Relaxed crystal structures

HoNi3Be2 (P6/mmm), relaxed in r2SCAN:
{"group": "P6/mmm", "cell": {"a": 4.954, "c": 3.388}, "sites": [["Ho", "1a", 0, 0, 0], ["Ni", "3g", 0.5, 0, 0.5], ["Be", "2c", "1/3", "2/3", 0]]}

KPd3Tl2 (P6/mmm), relaxed in r2SCAN:
{"group": "P6/mmm", "cell": {"a": 5.948, "c": 4.338}, "sites": [["K", "1a", 0, 0, 0], ["Pd", "3g", 0.5, 0, 0.5], ["Tl", "2c", "1/3", "2/3", 0]]}

ThIr3B2 (P6/mmm), relaxed in r2SCAN:
{"group": "P6/mmm", "cell": {"a": 5.467, "c": 3.231}, "sites": [["Th", "1a", 0, 0, 0], ["Ir", "3g", 0.5, 0, 0.5], ["B", "2c", "1/3", "2/3", 0]]}

TbRh3Be2 (P6/mmm), relaxed in r2SCAN:
{"group": "P6/mmm", "cell": {"a": 5.494, "c": 3.219}, "sites": [["Tb", "1a", 0, 0, 0], ["Rh", "3g", 0.5, 0, 0.5], ["Be", "2c", "1/3", "2/3", 0]]}

ThIr3B2 (P6/mmm), relaxed in PBEsol:
{"group": "P6/mmm", "cell": {"a": 5.443, "c": 3.2}, "sites": [["Th", "1a", 0, 0, 0], ["Ir", "3g", 0.5, 0, 0.5], ["B", "2c", "1/3", "2/3", 0]]}
